Relaxed crystal structures

Ba16Al31BO64 (P1), relaxed in r2SCAN:
{"group": "P1", "cell": {"a": 12.585, "b": 13.58, "c": 12.592, "alpha": 116.59, "beta": 91.61, "gamma": 116.59}, "sites": [["Ba", "1a", 0.125, 0, 0.125], ["Ba", "1a", 0.3681, 0.0021, 0.3897], ["Ba", "1a", 0.6211, -0.004, 0.6322], ["Ba", "1a", 0.8683, 0.0046, 0.8884], ["Ba", "1a", 0.4869, 0.2359, 0.0013], ["Ba", "1a", 0.7402, 0.2388, 0.2542], ["Ba", "1a", -0.0064, 0.2432, 0.5062], ["Ba", "1a", 0.2396, 0.2342, 0.7544], ["Ba", "1a", 0.873, 0.4974, 0.8887], ["Ba", "1a", 0.1259, 0.4959, 0.1381], ["Ba", "1a", 0.3679, 0.4916, 0.3872], ["Ba", "1a", 0.6329, 0.504, 0.6432], ["Ba", "1a", 0.2404, 0.7538, 0.7645], ["Ba", "1a", 0.487, 0.7418, 0.0009], ["Ba", "1a", 0.743, 0.7504, 0.2621], ["Ba", "1a", -0.0156, 0.7392, 0.4999], ["B", "1a", 0.199, -0.0013, 0.8783], ["Al", "1a", 0.2234, 0.7495, 0.0839], ["Al", "1a", 0.3829, -0.0018, 0.0669], ["Al", "1a", 0.4188, 0.7501, 0.2778], ["Al", "1a", 0.6889, -0.0032, 0.369], ["Al", "1a", 0.7303, 0.7517, 0.587], ["Al", "1a", 0.8869, -0.0021, 0.569], ["Al", "1a", 0.9391, 0.7625, 0.7805], ["Al", "1a", 0.5646, 0.2476, 0.7381], ["Al", "1a", 0.6021, -0.0074, 0.9495], ["Al", "1a", 0.7594, 0.2442, 0.9345], ["Al", "1a", 0.8009, -0.0087, 0.1468], ["Al", "1a", 0.06, 0.2432, 0.2406], ["Al", "1a", 0.1061, -0.0088, 0.4555], ["Al", "1a", 0.2581, 0.2425, 0.4387], ["Al", "1a", 0.3024, -0.0061, 0.6608], ["Al", "1a", 0.941, 0.5056, 0.6295], ["Al", "1a", 0.9856, 0.2504, 0.8282], ["Al", "1a", 0.1357, 0.5052, 0.8213], ["Al", "1a", 0.1785, 0.237, 0.0178], ["Al", "1a", 0.4427, 0.506, 0.1329], ["Al", "1a", 0.4827, 0.2557, 0.3272], ["Al", "1a", 0.6349, 0.5087, 0.3222], ["Al", "1a", 0.6783, 0.252, 0.5198], ["Al", "1a", 0.3057, 0.7354, 0.4977], ["Al", "1a", 0.3503, 0.4882, 0.7067], ["Al", "1a", 0.497, 0.7337, 0.6895], ["Al", "1a", 0.5475, 0.494, 0.9024], ["Al", "1a", 0.8105, 0.741, 0.9932], ["Al", "1a", 0.8489, 0.4887, 0.2004], ["Al", "1a", -0.0041, 0.7368, 0.1872], ["Al", "1a", 0.0438, 0.491, 0.4008], ["O", "1a", 0.2877, 0.0039, 0.9679], ["O", "1a", 0.3148, 0.7718, 0.2089], ["O", "1a", 0.8593, 0.6882, 0.8602], ["O", "1a", 0.3204, 0.8364, 0.0214], ["O", "1a", 0.2286, 0.1332, 0.9266], ["O", "1a", 0.128, 0.8096, 0.1451], ["O", "1a", 0.0713, 0.9155, 0.8761], ["O", "1a", 0.383, 0.0901, 0.2193], ["O", "1a", 0.7961, 0.0054, 0.4691], ["O", "1a", 0.8329, 0.7817, 0.7101], ["O", "1a", 0.3388, 0.6749, 0.3559], ["O", "1a", 0.8212, 0.835, 0.5191], ["O", "1a", 0.7321, 0.156, 0.4236], ["O", "1a", 0.6339, 0.8086, 0.6532], ["O", "1a", 0.5431, 0.9056, 0.3797], ["O", "1a", 0.8807, 0.0869, 0.7189], ["O", "1a", 0.6725, 0.2401, 0.82], ["O", "1a", 0.7035, -0.0162, 0.038], ["O", "1a", 0.2197, 0.9446, 0.7548], ["O", "1a", 0.6961, 0.0829, 0.8898], ["O", "1a", 0.6133, 0.4107, 0.8067], ["O", "1a", 0.5316, 0.0663, 0.0483], ["O", "1a", 0.4162, 0.1591, 0.7486], ["O", "1a", 0.7429, 0.3337, 0.0774], ["O", "1a", 0.1602, 0.232, 0.3274], ["O", "1a", 0.1988, -0.0243, 0.5471], ["O", "1a", 0.7042, 0.9214, 0.2207], ["O", "1a", 0.2063, 0.0853, 0.4023], ["O", "1a", 0.1111, 0.4071, 0.3084], ["O", "1a", 0.0364, 0.0668, 0.5532], ["O", "1a", 0.9099, 0.1557, 0.2481], ["O", "1a", 0.2443, 0.3342, 0.5824], ["O", "1a", 0.0451, 0.5408, 0.7539], ["O", "1a", 0.1006, 0.2556, 0.9166], ["O", "1a", 0.5706, 0.1778, 0.5843], ["O", "1a", 0.0595, 0.338, 0.7577], ["O", "1a", 0.9675, 0.6551, 0.6597], ["O", "1a", 0.9137, 0.3162, 0.9319], ["O", "1a", 0.7953, 0.4057, 0.635], ["O", "1a", 0.1441, 0.5834, 0.9784], ["O", "1a", 0.5469, 0.5552, 0.2667], ["O", "1a", 0.6032, 0.2742, 0.4211], ["O", "1a", 0.0713, 0.1738, 0.089], ["O", "1a", 0.5511, 0.3408, 0.2529], ["O", "1a", 0.4523, 0.6479, 0.1571], ["O", "1a", 0.4082, 0.3197, 0.4282], ["O", "1a", 0.2989, 0.392, 0.1278], ["O", "1a", 0.6535, 0.5856, 0.4822], ["O", "1a", 0.3709, 0.6949, 0.5846], ["O", "1a", 0.4183, 0.4635, 0.8085], ["O", "1a", 0.9734, 0.4282, 0.4915], ["O", "1a", 0.4697, 0.5872, 0.6692], ["O", "1a", 0.3691, 0.9031, 0.5812], ["O", "1a", 0.2778, 0.569, 0.7906], ["O", "1a", 0.1476, 0.6577, 0.4857], ["O", "1a", 0.4934, 0.8356, 0.835], ["O", "1a", 0.8677, 0.7025, 0.0882], ["O", "1a", 0.9242, 0.4675, 0.3004], ["O", "1a", 0.4922, 0.4403, 1.0038], ["O", "1a", 0.9653, 0.5866, 0.1596], ["O", "1a", 0.8731, 0.9079, 0.0668], ["O", "1a", 0.7755, 0.5674, 0.2866], ["O", "1a", 0.6505, 0.6601, 0.9714], ["O", "1a", -0.0026, 0.836, 0.3368]]}

Ba16Al31SbO64 (P1), relaxed in r2SCAN:
{"group": "P1", "cell": {"a": 12.669, "b": 13.632, "c": 12.654, "alpha": 116.7, "beta": 92.49, "gamma": 116.17}, "sites": [["Ba", "1a", 0.125, 0, 0.125], ["Ba", "1a", 0.383, -0.0015, 0.3646], ["Ba", "1a", 0.6307, 0.0009, 0.6271], ["Ba", "1a", 0.873, -0.0004, 0.8785], ["Ba", "1a", 0.5049, 0.2424, -0.0162], ["Ba", "1a", 0.7495, 0.2568, 0.2528], ["Ba", "1a", 0.0006, 0.2385, 0.4942], ["Ba", "1a", 0.2511, 0.2491, 0.7454], ["Ba", "1a", 0.8758, 0.4962, 0.8708], ["Ba", "1a", 0.1351, 0.4966, 0.1215], ["Ba", "1a", 0.3779, 0.4988, 0.3764], ["Ba", "1a", 0.6267, 0.4929, 0.6223], ["Ba", "1a", 0.2672, 0.7464, 0.7517], ["Ba", "1a", 0.5076, 0.7486, 0.0064], ["Ba", "1a", 0.7583, 0.7493, 0.253], ["Ba", "1a", -0.0029, 0.7383, 0.4997], ["Sb", "1a", 0.1703, -0.0266, 0.8267], ["Al", "1a", 0.233, 0.7399, 0.061], ["Al", "1a", 0.376, -0.0119, 0.0476], ["Al", "1a", 0.4317, 0.7434, 0.2623], ["Al", "1a", 0.6949, -0.0038, 0.3627], ["Al", "1a", 0.7368, 0.7395, 0.565], ["Al", "1a", 0.8895, -0.0066, 0.5603], ["Al", "1a", 0.9224, 0.7394, 0.7743], ["Al", "1a", 0.579, 0.2513, 0.7309], ["Al", "1a", 0.6021, -0.0021, 0.9504], ["Al", "1a", 0.7694, 0.2451, 0.9345], ["Al", "1a", 0.7962, 0.0019, 0.1444], ["Al", "1a", 0.071, 0.2476, 0.2412], ["Al", "1a", 0.1128, -0.0074, 0.4567], ["Al", "1a", 0.2669, 0.242, 0.4375], ["Al", "1a", 0.323, 0.0062, 0.641], ["Al", "1a", 0.954, 0.5053, 0.6073], ["Al", "1a", 0.9924, 0.247, 0.8211], ["Al", "1a", 0.1424, 0.4927, 0.795], ["Al", "1a", 0.1939, 0.2539, 0.024], ["Al", "1a", 0.4543, 0.4989, 0.1043], ["Al", "1a", 0.4833, 0.2461, 0.3141], ["Al", "1a", 0.6449, 0.4942, 0.2971], ["Al", "1a", 0.6919, 0.2508, 0.5113], ["Al", "1a", 0.3283, 0.7594, 0.4886], ["Al", "1a", 0.3692, 0.5032, 0.694], ["Al", "1a", 0.5227, 0.7544, 0.6837], ["Al", "1a", 0.5642, 0.5006, 0.8877], ["Al", "1a", 0.8147, 0.7545, 0.9914], ["Al", "1a", 0.8702, 0.503, 0.1893], ["Al", "1a", 0.0165, 0.7558, 0.1812], ["Al", "1a", 0.0678, 0.5103, 0.3876], ["O", "1a", 0.2436, -0.0522, 0.9458], ["O", "1a", 0.3189, 0.7195, 0.1532], ["O", "1a", 0.8285, 0.6656, 0.8451], ["O", "1a", 0.3432, 0.8378, 0.0185], ["O", "1a", 0.2594, 0.162, 0.945], ["O", "1a", 0.1607, 0.8137, 0.1549], ["O", "1a", 0.0147, 0.903, 0.89], ["O", "1a", 0.3785, 0.0862, 0.1977], ["O", "1a", 0.7766, -0.0115, 0.4705], ["O", "1a", 0.8234, 0.7159, 0.6528], ["O", "1a", 0.3486, 0.6777, 0.3444], ["O", "1a", 0.8403, 0.8349, 0.5161], ["O", "1a", 0.7506, 0.1594, 0.4181], ["O", "1a", 0.6685, 0.8154, 0.6627], ["O", "1a", 0.5395, 0.9089, 0.3512], ["O", "1a", 0.8911, 0.0844, 0.7123], ["O", "1a", 0.6664, 0.2372, 0.8292], ["O", "1a", 0.6796, 0.0117, 0.0787], ["O", "1a", 0.3137, 0.9663, 0.7554], ["O", "1a", 0.7095, 0.0862, 0.8971], ["O", "1a", 0.6301, 0.4139, 0.8011], ["O", "1a", 0.5081, 0.0598, 0.0086], ["O", "1a", 0.4247, 0.1721, 0.7207], ["O", "1a", 0.7657, 0.3389, 0.083], ["O", "1a", 0.1546, 0.2249, 0.3335], ["O", "1a", 0.1859, -0.0121, 0.5747], ["O", "1a", 0.732, 0.9283, 0.227], ["O", "1a", 0.2232, 0.0896, 0.4126], ["O", "1a", 0.1273, 0.4123, 0.3129], ["O", "1a", 0.0273, 0.0631, 0.5263], ["O", "1a", 0.918, 0.1615, 0.2354], ["O", "1a", 0.2653, 0.3398, 0.5861], ["O", "1a", 0.0611, 0.4841, 0.6723], ["O", "1a", 0.1041, 0.2549, 0.9165], ["O", "1a", 0.6063, 0.1825, 0.5891], ["O", "1a", 0.0753, 0.3323, 0.7541], ["O", "1a", 1.0073, 0.6706, 0.6995], ["O", "1a", 0.9162, 0.3137, 0.9157], ["O", "1a", 0.8064, 0.4127, 0.6137], ["O", "1a", 0.1248, 0.5854, 0.9361], ["O", "1a", 0.5699, 0.4953, 0.1793], ["O", "1a", 0.5873, 0.2458, 0.4106], ["O", "1a", 0.0966, 0.1874, 0.0967], ["O", "1a", 0.5741, 0.3331, 0.2527], ["O", "1a", 0.501, 0.6614, 0.1766], ["O", "1a", 0.4083, 0.314, 0.4098], ["O", "1a", 0.3122, 0.4136, 0.1249], ["O", "1a", 0.6272, 0.5859, 0.4393], ["O", "1a", 0.4374, 0.7815, 0.5994], ["O", "1a", 0.4896, 0.5168, 0.7827], ["O", "1a", 0.953, 0.4535, 0.4528], ["O", "1a", 0.4411, 0.5881, 0.6223], ["O", "1a", 0.366, 0.9136, 0.524], ["O", "1a", 0.2972, 0.5665, 0.7978], ["O", "1a", 0.1834, 0.6688, 0.4999], ["O", "1a", 0.5217, 0.8337, 0.8372], ["O", "1a", 0.9319, 0.7933, 0.1081], ["O", "1a", 0.9972, 0.5198, 0.2731], ["O", "1a", 0.4519, 0.4274, 0.9479], ["O", "1a", 0.9312, 0.5887, 0.1157], ["O", "1a", 0.8265, 0.8989, 0.0231], ["O", "1a", 0.7999, 0.5617, 0.2991], ["O", "1a", 0.6759, 0.656, 1.006], ["O", "1a", 0.0211, 0.8322, 0.337]]}

Ba16BiAl31O64 (P1), relaxed in r2SCAN:
{"group": "P1", "cell": {"a": 12.638, "b": 13.654, "c": 12.655, "alpha": 116.37, "beta": 92.51, "gamma": 116.17}, "sites": [["Ba", "1a", 0.125, 0, 0.125], ["Ba", "1a", 0.3817, -0.0043, 0.3623], ["Ba", "1a", 0.6329, 0.0028, 0.6294], ["Ba", "1a", 0.872, 0.0023, 0.8833], ["Ba", "1a", 0.518, 0.2567, -0.0008], ["Ba", "1a", 0.7527, 0.2565, 0.2575], ["Ba", "1a", 0.0045, 0.2415, 0.4991], ["Ba", "1a", 0.2576, 0.252, 0.7464], ["Ba", "1a", 0.8764, 0.4968, 0.874], ["Ba", "1a", 0.1343, 0.5019, 0.1316], ["Ba", "1a", 0.3774, 0.4993, 0.3785], ["Ba", "1a", 0.6243, 0.488, 0.6239], ["Ba", "1a", 0.2623, 0.7432, 0.7554], ["Ba", "1a", 0.5089, 0.7504, 0.0088], ["Ba", "1a", 0.7556, 0.7489, 0.2564], ["Ba", "1a", 0.0016, 0.7378, 0.5006], ["Bi", "1a", 0.1726, -0.0117, 0.836], ["Al", "1a", 0.234, 0.7419, 0.0658], ["Al", "1a", 0.3757, -0.0118, 0.0499], ["Al", "1a", 0.4317, 0.7443, 0.2669], ["Al", "1a", 0.6944, -0.0077, 0.3652], ["Al", "1a", 0.7388, 0.7386, 0.5703], ["Al", "1a", 0.889, -0.0095, 0.5619], ["Al", "1a", 0.9182, 0.7319, 0.7739], ["Al", "1a", 0.5809, 0.2499, 0.7374], ["Al", "1a", 0.6019, -0.0006, 0.9519], ["Al", "1a", 0.7783, 0.2482, 0.9395], ["Al", "1a", 0.7968, 0.0016, 0.1466], ["Al", "1a", 0.0711, 0.2473, 0.2426], ["Al", "1a", 0.114, -0.0047, 0.4598], ["Al", "1a", 0.2707, 0.2446, 0.4397], ["Al", "1a", 0.3206, -0.0016, 0.6394], ["Al", "1a", 0.9508, 0.5005, 0.6111], ["Al", "1a", 0.9988, 0.2415, 0.8241], ["Al", "1a", 0.1435, 0.4923, 0.802], ["Al", "1a", 0.1975, 0.2559, 0.0295], ["Al", "1a", 0.4486, 0.5001, 0.1068], ["Al", "1a", 0.4865, 0.2455, 0.3159], ["Al", "1a", 0.6436, 0.4973, 0.3023], ["Al", "1a", 0.6896, 0.2462, 0.5143], ["Al", "1a", 0.3302, 0.7594, 0.493], ["Al", "1a", 0.3699, 0.5057, 0.6967], ["Al", "1a", 0.5248, 0.7573, 0.6884], ["Al", "1a", 0.5632, 0.5021, 0.8917], ["Al", "1a", 0.8148, 0.754, 0.995], ["Al", "1a", 0.8711, 0.506, 0.1941], ["Al", "1a", 0.018, 0.758, 0.1854], ["Al", "1a", 0.0678, 0.5083, 0.3925], ["O", "1a", 0.2398, -0.0605, 0.947], ["O", "1a", 0.316, 0.722, 0.1622], ["O", "1a", 0.8275, 0.662, 0.8497], ["O", "1a", 0.3485, 0.8415, 0.0274], ["O", "1a", 0.285, 0.1821, 0.9839], ["O", "1a", 0.1607, 0.8167, 0.156], ["O", "1a", 0.0045, 0.8948, 0.8842], ["O", "1a", 0.3789, 0.089, 0.1986], ["O", "1a", 0.769, -0.0316, 0.4629], ["O", "1a", 0.8177, 0.7009, 0.6485], ["O", "1a", 0.3524, 0.6776, 0.3503], ["O", "1a", 0.8505, 0.838, 0.5296], ["O", "1a", 0.7548, 0.1574, 0.4311], ["O", "1a", 0.6728, 0.816, 0.6697], ["O", "1a", 0.5384, 0.9091, 0.354], ["O", "1a", 0.886, 0.0863, 0.7093], ["O", "1a", 0.689, 0.2531, 0.8337], ["O", "1a", 0.6849, 0.0173, 0.0803], ["O", "1a", 0.2827, 0.9254, 0.7263], ["O", "1a", 0.7065, 0.0872, 0.8964], ["O", "1a", 0.622, 0.4088, 0.8028], ["O", "1a", 0.5067, 0.0602, 0.0087], ["O", "1a", 0.4314, 0.1608, 0.7385], ["O", "1a", 0.7726, 0.3417, 0.0874], ["O", "1a", 0.1622, 0.2317, 0.3357], ["O", "1a", 0.1904, -0.003, 0.5813], ["O", "1a", 0.728, 0.9273, 0.2271], ["O", "1a", 0.2236, 0.0921, 0.4149], ["O", "1a", 0.1228, 0.4095, 0.3094], ["O", "1a", 0.0259, 0.0633, 0.5273], ["O", "1a", 0.92, 0.1589, 0.2414], ["O", "1a", 0.269, 0.3424, 0.588], ["O", "1a", 0.0527, 0.4763, 0.68], ["O", "1a", 0.105, 0.2239, 0.8978], ["O", "1a", 0.5979, 0.1801, 0.5908], ["O", "1a", 0.0862, 0.3354, 0.7663], ["O", "1a", 1.0053, 0.6652, 0.7009], ["O", "1a", 0.9302, 0.3091, 0.9297], ["O", "1a", 0.8011, 0.4089, 0.6152], ["O", "1a", 0.1272, 0.5877, 0.9418], ["O", "1a", 0.5581, 0.4913, 0.1852], ["O", "1a", 0.5884, 0.2363, 0.4054], ["O", "1a", 0.0928, 0.1872, 0.097], ["O", "1a", 0.5824, 0.3384, 0.2612], ["O", "1a", 0.5005, 0.6632, 0.1783], ["O", "1a", 0.4146, 0.3152, 0.4148], ["O", "1a", 0.3017, 0.4206, 0.1241], ["O", "1a", 0.6265, 0.5905, 0.4422], ["O", "1a", 0.4442, 0.7899, 0.6058], ["O", "1a", 0.4902, 0.5201, 0.7869], ["O", "1a", 0.9551, 0.4472, 0.458], ["O", "1a", 0.4401, 0.591, 0.6248], ["O", "1a", 0.3607, 0.9084, 0.5183], ["O", "1a", 0.2965, 0.5669, 0.7994], ["O", "1a", 0.1868, 0.6624, 0.5025], ["O", "1a", 0.5238, 0.8355, 0.8417], ["O", "1a", 0.9312, 0.7948, 0.1139], ["O", "1a", 0.9954, 0.5266, 0.2865], ["O", "1a", 0.4507, 0.4298, 0.9523], ["O", "1a", 0.9366, 0.5912, 0.1207], ["O", "1a", 0.8257, 0.8976, 0.0256], ["O", "1a", 0.7968, 0.5663, 0.2973], ["O", "1a", 0.6761, 0.6551, 1.0097], ["O", "1a", 0.0261, 0.8345, 0.3421]]}
